Relaxed structures from a DFT study of H2S adsorbed on bare Ag(111)

They can include metastable forms and reference structures, such as a clean host or a free molecule. Learned potentials proposed many of the starting structures, and made any amorphous part.

The free adsorbate (H2S), relaxed in r2SCAN+rVV10:
3
H2S
S -0.005 0.62 0.043
H -0.961 -0.315 -0.056
H 0.966 -0.304 0.012

A slab (Ag64H2S), relaxed in r2SCAN+rVV10 with the first 32 atoms held:
67
Lattice="11.5303 0 0 -5.7651 9.9855 0 0 0 24" pbc="T T F"
Ag 0 1.664 5
Ag 2.883 1.664 5
Ag 5.765 1.664 5
Ag 8.648 1.664 5
Ag -1.441 4.161 5
Ag 1.441 4.161 5
Ag 4.324 4.161 5
Ag 7.206 4.161 5
Ag -2.883 6.657 5
Ag 0 6.657 5
Ag 2.883 6.657 5
Ag 5.765 6.657 5
Ag -4.324 9.153 5
Ag -1.441 9.153 5
Ag 1.441 9.153 5
Ag 4.324 9.153 5
Ag 1.441 0.832 7.354
Ag 4.324 0.832 7.354
Ag 7.206 0.832 7.354
Ag 10.089 0.832 7.354
Ag 0 3.329 7.354
Ag 2.883 3.329 7.354
Ag 5.765 3.329 7.354
Ag 8.648 3.329 7.354
Ag -1.441 5.825 7.354
Ag 1.441 5.825 7.354
Ag 4.324 5.825 7.354
Ag 7.206 5.825 7.354
Ag -2.883 8.321 7.354
Ag 0 8.321 7.354
Ag 2.883 8.321 7.354
Ag 5.765 8.321 7.354
Ag 2.867 0.009 9.703
Ag 5.732 0.009 9.706
Ag 8.626 0.016 9.684
Ag 11.504 0.016 9.682
Ag 1.414 2.511 9.683
Ag 4.3 2.511 9.685
Ag 7.186 2.512 9.683
Ag 10.065 2.51 9.691
Ag -0.025 5.005 9.685
Ag 2.858 5.006 9.69
Ag 5.741 5.007 9.692
Ag 8.624 5.003 9.685
Ag -1.467 7.514 9.708
Ag 1.418 7.503 9.687
Ag 4.3 7.503 9.691
Ag 7.182 7.502 9.686
Ag -0.027 1.679 12.032
Ag 2.849 1.699 12.013
Ag 5.746 1.696 12.013
Ag 8.623 1.68 12.034
Ag -1.467 4.174 12.033
Ag 1.414 4.175 12.037
Ag 4.297 4.178 12.038
Ag 7.18 4.175 12.037
Ag -2.92 6.659 12.019
Ag -0.017 6.657 12.019
Ag 2.859 6.67 12.033
Ag 5.735 6.671 12.037
Ag -4.37 9.165 12.011
Ag 1.433 9.168 12.018
Ag 4.298 9.17 12.037
Ag -1.466 9.168 12.086
S -1.525 9.251 14.831
H 4.537 0.575 14.93
H -2.846 9.49 14.932

A slab (Ag64H2S), relaxed in r2SCAN+rVV10 with the first 32 atoms held:
67
Lattice="11.5303 0 0 -5.7651 9.9855 0 0 0 24" pbc="T T F"
Ag 0 1.664 5
Ag 2.883 1.664 5
Ag 5.765 1.664 5
Ag 8.648 1.664 5
Ag -1.441 4.161 5
Ag 1.441 4.161 5
Ag 4.324 4.161 5
Ag 7.206 4.161 5
Ag -2.883 6.657 5
Ag 0 6.657 5
Ag 2.883 6.657 5
Ag 5.765 6.657 5
Ag -4.324 9.153 5
Ag -1.441 9.153 5
Ag 1.441 9.153 5
Ag 4.324 9.153 5
Ag 1.441 0.832 7.354
Ag 4.324 0.832 7.354
Ag 7.206 0.832 7.354
Ag 10.089 0.832 7.354
Ag 0 3.329 7.354
Ag 2.883 3.329 7.354
Ag 5.765 3.329 7.354
Ag 8.648 3.329 7.354
Ag -1.441 5.825 7.354
Ag 1.441 5.825 7.354
Ag 4.324 5.825 7.354
Ag 7.206 5.825 7.354
Ag -2.883 8.321 7.354
Ag 0 8.321 7.354
Ag 2.883 8.321 7.354
Ag 5.765 8.321 7.354
Ag 2.867 0.009 9.707
Ag 5.731 0.01 9.705
Ag 8.626 0.017 9.682
Ag 11.505 0.016 9.684
Ag 1.415 2.511 9.684
Ag 4.3 2.511 9.687
Ag 7.186 2.512 9.685
Ag 10.064 2.511 9.691
Ag -0.025 5.004 9.683
Ag 2.858 5.007 9.691
Ag 5.741 5.007 9.692
Ag 8.624 5.003 9.684
Ag -1.466 7.513 9.704
Ag 1.418 7.503 9.684
Ag 4.3 7.503 9.691
Ag 7.182 7.503 9.686
Ag -0.028 1.681 12.03
Ag 2.85 1.697 12.018
Ag 5.746 1.695 12.018
Ag 8.623 1.68 12.035
Ag -1.468 4.176 12.035
Ag 1.413 4.176 12.037
Ag 4.296 4.179 12.036
Ag 7.181 4.176 12.037
Ag -2.92 6.658 12.014
Ag -0.016 6.656 12.013
Ag 2.858 6.672 12.035
Ag 5.735 6.672 12.037
Ag -4.369 9.165 12.018
Ag 1.434 9.168 12.012
Ag 4.296 9.17 12.037
Ag -1.467 9.169 12.085
S -1.435 9.111 14.831
H -1.555 7.775 14.936
H -0.096 9.053 14.95

A slab (Ag64H2S), relaxed in r2SCAN+rVV10 with the first 32 atoms held:
67
Lattice="11.5303 0 0 -5.7651 9.9855 0 0 0 24" pbc="T T F"
Ag 0 1.664 5
Ag 2.883 1.664 5
Ag 5.765 1.664 5
Ag 8.648 1.664 5
Ag -1.441 4.161 5
Ag 1.441 4.161 5
Ag 4.324 4.161 5
Ag 7.206 4.161 5
Ag -2.883 6.657 5
Ag 0 6.657 5
Ag 2.883 6.657 5
Ag 5.765 6.657 5
Ag -4.324 9.153 5
Ag -1.441 9.153 5
Ag 1.441 9.153 5
Ag 4.324 9.153 5
Ag 1.441 0.832 7.354
Ag 4.324 0.832 7.354
Ag 7.206 0.832 7.354
Ag 10.089 0.832 7.354
Ag 0 3.329 7.354
Ag 2.883 3.329 7.354
Ag 5.765 3.329 7.354
Ag 8.648 3.329 7.354
Ag -1.441 5.825 7.354
Ag 1.441 5.825 7.354
Ag 4.324 5.825 7.354
Ag 7.206 5.825 7.354
Ag -2.883 8.321 7.354
Ag 0 8.321 7.354
Ag 2.883 8.321 7.354
Ag 5.765 8.321 7.354
Ag 2.856 0.014 9.685
Ag 5.741 0.014 9.688
Ag 8.626 0.015 9.686
Ag 11.506 0.014 9.691
Ag 1.416 2.507 9.682
Ag 4.299 2.51 9.69
Ag 7.182 2.51 9.692
Ag 10.066 2.506 9.684
Ag -0.025 5.016 9.704
Ag 2.86 5.006 9.684
Ag 5.741 5.007 9.691
Ag 8.623 5.007 9.685
Ag -1.456 7.498 9.707
Ag 1.407 7.499 9.707
Ag 4.302 7.506 9.683
Ag 7.18 7.505 9.684
Ag -0.026 1.679 12.034
Ag 2.855 1.679 12.037
Ag 5.738 1.683 12.036
Ag 8.622 1.68 12.038
Ag -1.479 4.161 12.012
Ag 1.426 4.159 12.012
Ag 4.299 4.175 12.035
Ag 7.177 4.176 12.037
Ag -2.928 6.669 12.017
Ag 2.876 6.672 12.013
Ag 5.738 6.673 12.037
Ag -4.352 9.17 12.031
Ag -1.475 9.185 12.019
Ag 1.422 9.183 12.02
Ag 4.299 9.169 12.034
Ag -0.026 6.673 12.086
S 0.001 6.579 14.829
H -0.701 5.435 14.932
H 1.175 5.929 14.929

A slab (Ag64H2S), relaxed in rev-vdW-DF2 with the first 32 atoms held:
67
Lattice="11.6167 0 0 -5.8084 10.0604 0 0 0 24.18" pbc="T T F"
Ag 0 1.676 5.037
Ag 2.905 1.676 5.037
Ag 5.808 1.676 5.037
Ag 8.713 1.676 5.037
Ag -1.452 4.192 5.037
Ag 1.452 4.192 5.037
Ag 4.356 4.192 5.037
Ag 7.26 4.192 5.037
Ag -2.905 6.707 5.037
Ag 0 6.707 5.037
Ag 2.905 6.707 5.037
Ag 5.808 6.707 5.037
Ag -4.356 9.222 5.037
Ag -1.452 9.222 5.037
Ag 1.452 9.222 5.037
Ag 4.356 9.222 5.037
Ag 1.452 0.838 7.409
Ag 4.356 0.838 7.409
Ag 7.26 0.838 7.409
Ag 10.165 0.838 7.409
Ag 0 3.354 7.409
Ag 2.905 3.354 7.409
Ag 5.808 3.354 7.409
Ag 8.713 3.354 7.409
Ag -1.452 5.869 7.409
Ag 1.452 5.869 7.409
Ag 4.356 5.869 7.409
Ag 7.26 5.869 7.409
Ag -2.905 8.383 7.409
Ag 0 8.383 7.409
Ag 2.905 8.383 7.409
Ag 5.808 8.383 7.409
Ag 2.877 0.014 9.755
Ag 5.785 0.014 9.757
Ag 8.692 0.015 9.756
Ag 11.592 0.014 9.763
Ag 1.427 2.527 9.756
Ag 4.332 2.528 9.762
Ag 7.236 2.529 9.764
Ag 10.141 2.525 9.756
Ag 2.881 5.043 9.759
Ag 5.784 5.044 9.763
Ag 8.688 5.043 9.757
Ag -0.025 5.055 9.779
Ag -1.468 7.554 9.775
Ag 1.418 7.554 9.78
Ag 4.334 7.56 9.757
Ag 7.234 7.561 9.755
Ag -0.026 1.69 12.125
Ag 2.877 1.69 12.128
Ag 5.781 1.694 12.129
Ag 8.686 1.691 12.128
Ag -1.489 4.193 12.107
Ag 1.434 4.191 12.109
Ag 4.333 4.205 12.125
Ag 7.231 4.206 12.129
Ag -2.95 6.718 12.103
Ag 2.895 6.722 12.109
Ag 5.782 6.723 12.128
Ag -4.383 9.237 12.123
Ag 4.331 9.238 12.125
Ag -1.485 9.255 12.103
Ag 1.432 9.252 12.108
Ag -0.026 6.722 12.182
S -0.08 6.744 14.948
H -1.364 6.323 15.071
H -0.441 8.044 15.083

A slab (Ag64H2S), relaxed in vdW-DF2 with the first 32 atoms held:
67
Lattice="12.2405 0 0 -6.1203 10.6006 0 0 0 25.4784" pbc="T T F"
Ag 0 1.767 5.308
Ag 3.061 1.767 5.308
Ag 6.12 1.767 5.308
Ag 9.181 1.767 5.308
Ag -1.53 4.417 5.308
Ag 1.53 4.417 5.308
Ag 4.59 4.417 5.308
Ag 7.65 4.417 5.308
Ag -3.061 7.067 5.308
Ag 0 7.067 5.308
Ag 3.061 7.067 5.308
Ag 6.12 7.067 5.308
Ag -4.59 9.717 5.308
Ag -1.53 9.717 5.308
Ag 1.53 9.717 5.308
Ag 4.59 9.717 5.308
Ag 1.53 0.883 7.807
Ag 4.59 0.883 7.807
Ag 7.65 0.883 7.807
Ag 10.71 0.883 7.807
Ag 0 3.534 7.807
Ag 3.061 3.534 7.807
Ag 6.12 3.534 7.807
Ag 9.181 3.534 7.807
Ag -1.53 6.184 7.807
Ag 1.53 6.184 7.807
Ag 4.59 6.184 7.807
Ag 7.65 6.184 7.807
Ag -3.061 8.834 7.807
Ag 0 8.834 7.807
Ag 3.061 8.834 7.807
Ag 6.12 8.834 7.807
Ag 3.048 0.006 10.282
Ag 6.112 0.007 10.284
Ag 9.176 0.006 10.284
Ag 12.232 0.005 10.293
Ag 1.521 2.653 10.283
Ag 4.582 2.655 10.291
Ag 7.641 2.656 10.293
Ag 10.703 2.651 10.284
Ag -0.009 5.315 10.31
Ag 3.054 5.304 10.285
Ag 6.112 5.305 10.292
Ag 9.17 5.304 10.284
Ag -1.531 7.951 10.307
Ag 1.513 7.951 10.31
Ag 4.584 7.957 10.284
Ag 7.639 7.959 10.282
Ag -0.003 1.767 12.802
Ag 3.055 1.769 12.805
Ag 6.115 1.773 12.805
Ag 9.177 1.769 12.8
Ag -1.545 4.406 12.783
Ag 1.536 4.403 12.782
Ag 4.588 4.418 12.804
Ag 7.643 4.419 12.805
Ag -3.085 7.067 12.778
Ag -0.003 7.069 12.845
Ag 3.075 7.069 12.782
Ag 6.116 7.071 12.805
Ag -4.595 9.72 12.803
Ag -1.543 9.739 12.777
Ag 1.533 9.736 12.781
Ag 4.588 9.72 12.803
S -0.027 7.097 15.941
H -1.349 6.841 16.044
H -0.218 8.431 16.033

A slab (Ag64H2S), relaxed in RPBE with the first 32 atoms held:
67
Lattice="11.9096 0 0 -5.9548 10.314 0 0 0 24.7896" pbc="T T F"
Ag 0 1.719 5.165
Ag 2.978 1.719 5.165
Ag 5.955 1.719 5.165
Ag 8.932 1.719 5.165
Ag -1.488 4.298 5.165
Ag 1.488 4.298 5.165
Ag 4.466 4.298 5.165
Ag 7.443 4.298 5.165
Ag -2.978 6.876 5.165
Ag 0 6.876 5.165
Ag 2.978 6.876 5.165
Ag 5.955 6.876 5.165
Ag -4.466 9.454 5.165
Ag -1.488 9.454 5.165
Ag 1.488 9.454 5.165
Ag 4.466 9.454 5.165
Ag 1.488 0.859 7.596
Ag 4.466 0.859 7.596
Ag 7.443 0.859 7.596
Ag 10.421 0.859 7.596
Ag 0 3.439 7.596
Ag 2.978 3.439 7.596
Ag 5.955 3.439 7.596
Ag 8.932 3.439 7.596
Ag -1.488 6.017 7.596
Ag 1.488 6.017 7.596
Ag 4.466 6.017 7.596
Ag 7.443 6.017 7.596
Ag -2.978 8.595 7.596
Ag 0 8.595 7.596
Ag 2.978 8.595 7.596
Ag 5.955 8.595 7.596
Ag 2.955 0.013 10.003
Ag 5.932 0.013 10.002
Ag 8.91 0.013 10.002
Ag 11.887 0.013 10.003
Ag 1.466 2.592 10.003
Ag 4.444 2.592 10.003
Ag 7.421 2.592 10.003
Ag 10.398 2.592 10.003
Ag -0.023 5.171 10.005
Ag 2.955 5.17 10.004
Ag 5.932 5.17 10.004
Ag 8.909 5.17 10.003
Ag -1.511 7.749 10.004
Ag 1.466 7.748 10.004
Ag 4.444 7.749 10.003
Ag 7.421 7.749 10.003
Ag -0.024 1.733 12.421
Ag 2.954 1.733 12.422
Ag 5.931 1.733 12.422
Ag 8.908 1.733 12.421
Ag -1.513 4.311 12.421
Ag 1.465 4.311 12.421
Ag 4.442 4.311 12.421
Ag 7.419 4.311 12.421
Ag -3.002 6.891 12.421
Ag -0.024 6.891 12.424
Ag 2.954 6.891 12.421
Ag 5.931 6.89 12.422
Ag -4.49 9.469 12.421
Ag -1.513 9.47 12.421
Ag 1.465 9.47 12.419
Ag 4.442 9.469 12.421
H 0.062 9.222 16.356
S -0.051 8.366 17.398
H -1.363 8.661 17.55

The free adsorbate (H2S), relaxed in rev-vdW-DF2:
3
H2S
S -0.005 0.626 0.044
H -0.967 -0.318 -0.056
H 0.972 -0.307 0.012

The free adsorbate (H2S), relaxed in vdW-DF2:
3
H2S
S -0.005 0.621 0.044
H -0.969 -0.316 -0.056
H 0.974 -0.305 0.012

The free adsorbate (H2S), relaxed in RPBE:
3
H2S
S -0.005 0.626 0.044
H -0.967 -0.319 -0.056
H 0.972 -0.308 0.012
